Relaxed surfaces of SrVO3 (Pm-3m)

Miller indices refer to the conventional cell with roughly a = 3.8 Å. A slab's termination, or an adsorbate's site, needn't be the most stable one. Unless it was free, the lattice is the bulk crystal's, which may come from another functional.

A (100) slab (9 O, 3 Sr and 3 V atoms, net moment 3 μB), relaxed in r2SCAN with the first 7 atoms held:
15
Lattice="3.8407 0 0 0 3.8407 0 0 0 25.0019" pbc="T T F"
O 0 0 6.418
Sr 1.92 1.92 6.602
V 0 0 8.325
O 1.92 0 8.349
O 0 1.92 8.349
O 0 0 10.291
Sr 1.92 1.92 10.291
V 0 0 12.16
O 1.92 0 12.191
O 0 1.92 12.191
O 0 0 14.109
Sr 1.92 1.92 14.193
V 0 0 15.934
O 1.92 0 16.027
O 0 1.92 16.027

A (100) slab with CO added as an adsorbate (1 C, 37 O, 12 Sr and 12 V atoms, net moment 12 μB), relaxed in r2SCAN with the first 28 atoms held:
62
Lattice="7.6815 0 0 0 7.6815 0 0 0 25.0019" pbc="T T F"
O 0 0 6.418
O 3.841 0 6.418
O 0 3.841 6.418
O 3.841 3.841 6.418
Sr 1.92 1.92 6.602
Sr 5.761 1.92 6.602
Sr 1.92 5.761 6.602
Sr 5.761 5.761 6.602
V 0 0 8.325
O 1.92 0 8.349
V 3.841 0 8.325
O 5.761 0 8.349
O 0 1.92 8.349
O 3.841 1.92 8.349
V 0 3.841 8.325
O 1.92 3.841 8.349
V 3.841 3.841 8.325
O 5.761 3.841 8.349
O 0 5.761 8.349
O 3.841 5.761 8.349
O 0 0 10.291
O 3.841 0 10.291
Sr 1.92 1.92 10.291
Sr 5.761 1.92 10.291
O 0 3.841 10.291
O 3.841 3.841 10.291
Sr 1.92 5.761 10.291
Sr 5.761 5.761 10.291
V 3.839 0.001 12.149
V 0.001 3.839 12.149
V 0 0 12.222
O 1.921 0.001 12.206
O 5.763 0.001 12.203
O 0.001 1.921 12.206
O 3.84 1.913 12.19
O 1.913 3.84 12.19
V 3.837 3.837 12.153
O 5.769 3.84 12.198
O 0.001 5.763 12.203
O 3.84 5.769 12.198
O 0.006 0.006 14.129
O 3.851 0.018 14.13
O 3.84 3.84 14.093
O 0.018 3.85 14.13
Sr 1.875 1.875 14.202
Sr 5.785 1.875 14.195
Sr 1.875 5.785 14.195
Sr 5.788 5.788 14.177
V 3.77 3.769 15.866
V 7.573 3.864 15.93
V 3.864 7.573 15.93
O 3.874 2.021 16.017
O 2.022 3.875 16.017
O 5.762 3.869 15.988
O 3.87 5.763 15.988
O 2.027 0.02 16.107
O 5.689 0.021 16.105
O 0.021 2.027 16.107
O 0.02 5.689 16.105
V 0.025 0.024 16.183
C 0.017 0.017 18.256
O 0.007 0.008 19.387

A (100) slab with CO added as an adsorbate (1 C, 37 O, 12 Sr and 12 V atoms, net moment 12 μB), relaxed in r2SCAN with the first 32 atoms held:
62
Lattice="7.6815 0 0 0 7.6815 0 0 0 25.0019" pbc="T T F"
O 1.92 0 6.442
O 5.761 0 6.442
O 0 1.92 6.442
O 3.841 1.92 6.442
O 1.92 3.841 6.442
O 5.761 3.841 6.442
O 0 5.761 6.442
O 3.841 5.761 6.442
V 0 0 6.532
V 3.841 0 6.532
V 0 3.841 6.532
V 3.841 3.841 6.532
Sr 1.92 1.92 8.277
Sr 5.761 1.92 8.277
Sr 1.92 5.761 8.277
Sr 5.761 5.761 8.277
O 0 0 8.362
O 3.841 0 8.362
O 0 3.841 8.362
O 3.841 3.841 8.362
V 0 0 10.291
O 1.92 0 10.291
V 3.841 0 10.291
O 5.761 0 10.291
O 0 1.92 10.291
O 3.841 1.92 10.291
V 0 3.841 10.291
O 1.92 3.841 10.291
V 3.841 3.841 10.291
O 5.761 3.841 10.291
O 0 5.761 10.291
O 3.841 5.761 10.291
O 0.039 0.029 12.171
O 3.799 0.002 12.182
Sr 1.927 1.931 12.175
Sr 5.754 1.936 12.17
O 0.002 3.81 12.177
O 3.844 3.842 12.171
Sr 5.752 5.746 12.164
Sr 1.93 5.75 12.173
O 5.767 0.007 14.037
V 7.663 7.67 14.036
O 3.841 1.936 14.114
O 1.928 3.845 14.116
V 3.843 3.842 14.119
O 5.765 3.831 14.12
O 0.001 5.77 14.067
O 3.836 5.755 14.113
O 1.897 0.007 14.243
V 3.85 0.012 14.192
O 0.009 1.899 14.225
V 0.016 3.848 14.21
Sr 5.672 5.67 15.891
O 3.957 0.007 15.992
Sr 5.798 1.918 15.961
Sr 2.063 2.046 15.975
O 0.014 3.935 16.01
Sr 1.937 5.798 15.971
O 3.845 3.847 16.07
O 7.374 7.42 16.216
C 0.189 0.501 17.226
O 1.279 0.075 17.688

A (100) slab with CO added as an adsorbate (1 C, 37 O, 12 Sr and 12 V atoms, net moment 12 μB), relaxed in r2SCAN with the first 32 atoms held:
62
Lattice="7.6815 0 0 0 7.6815 0 0 0 25.0019" pbc="T T F"
O 1.92 0 6.442
O 5.761 0 6.442
O 0 1.92 6.442
O 3.841 1.92 6.442
O 1.92 3.841 6.442
O 5.761 3.841 6.442
O 0 5.761 6.442
O 3.841 5.761 6.442
V 0 0 6.532
V 3.841 0 6.532
V 0 3.841 6.532
V 3.841 3.841 6.532
Sr 1.92 1.92 8.277
Sr 5.761 1.92 8.277
Sr 1.92 5.761 8.277
Sr 5.761 5.761 8.277
O 0 0 8.362
O 3.841 0 8.362
O 0 3.841 8.362
O 3.841 3.841 8.362
V 0 0 10.291
O 1.92 0 10.291
V 3.841 0 10.291
O 5.761 0 10.291
O 0 1.92 10.291
O 3.841 1.92 10.291
V 0 3.841 10.291
O 1.92 3.841 10.291
V 3.841 3.841 10.291
O 5.761 3.841 10.291
O 0 5.761 10.291
O 3.841 5.761 10.291
O 0.034 0 12.161
O 3.805 0 12.18
Sr 1.926 1.936 12.17
Sr 5.756 1.94 12.169
O 3.841 3.841 12.175
O 7.68 3.841 12.182
Sr 1.926 5.745 12.17
Sr 5.756 5.742 12.169
O 5.766 0 14.028
V 7.677 0 14.037
O 3.839 1.936 14.119
O 1.918 3.841 14.127
V 3.833 3.841 14.135
O 5.763 3.841 14.139
O 3.839 5.746 14.119
O 1.907 0 14.201
V 3.854 0 14.167
O 0.004 1.906 14.16
V 0.009 3.841 14.226
O 0.004 5.775 14.16
Sr 5.704 1.948 15.933
Sr 5.704 5.733 15.933
O 3.943 0 15.977
Sr 1.99 1.926 15.962
O 0.006 3.841 16.043
Sr 1.99 5.756 15.962
O 7.366 0 16.148
O 3.829 3.841 16.071
C 0.039 0 17.471
O 1.29 0 17.64

A (100) slab (36 O, 12 Sr and 12 V atoms, net moment 12 μB), relaxed in r2SCAN with the first 28 atoms held:
60
Lattice="7.6815 0 0 0 7.6815 0 0 0 25.0019" pbc="T T F"
O 0 0 6.418
O 3.841 0 6.418
O 0 3.841 6.418
O 3.841 3.841 6.418
Sr 1.92 1.92 6.602
Sr 5.761 1.92 6.602
Sr 1.92 5.761 6.602
Sr 5.761 5.761 6.602
V 0 0 8.325
O 1.92 0 8.349
V 3.841 0 8.325
O 5.761 0 8.349
O 0 1.92 8.349
O 3.841 1.92 8.349
V 0 3.841 8.325
O 1.92 3.841 8.349
V 3.841 3.841 8.325
O 5.761 3.841 8.349
O 0 5.761 8.349
O 3.841 5.761 8.349
O 0 0 10.291
O 3.841 0 10.291
Sr 1.92 1.92 10.291
Sr 5.761 1.92 10.291
O 0 3.841 10.291
O 3.841 3.841 10.291
Sr 1.92 5.761 10.291
Sr 5.761 5.761 10.291
V 3.838 3.838 12.139
V 0 -0.001 12.19
O 1.922 0.001 12.204
V 3.841 0.001 12.158
O 5.762 0.001 12.201
O 0.001 1.922 12.204
O 3.84 1.919 12.187
V 0.001 3.84 12.158
O 1.919 3.84 12.187
O 5.763 3.84 12.195
O 0.001 5.762 12.201
O 3.841 5.763 12.196
O 0.004 0.004 14.133
O 3.849 0.016 14.122
O 0.016 3.848 14.122
O 3.838 3.838 14.098
Sr 1.899 1.899 14.185
Sr 5.772 1.9 14.187
Sr 1.9 5.771 14.187
Sr 5.772 5.771 14.177
V 3.776 3.775 15.876
V 7.589 3.874 15.941
V 3.874 7.589 15.94
V 0.04 0.04 16.014
O 3.864 2.012 16.019
O 2.012 3.865 16.019
O 5.757 3.86 15.995
O 3.861 5.757 15.995
O 1.977 0.014 16.075
O 5.713 0.016 16.078
O 0.015 1.977 16.075
O 0.015 5.713 16.079
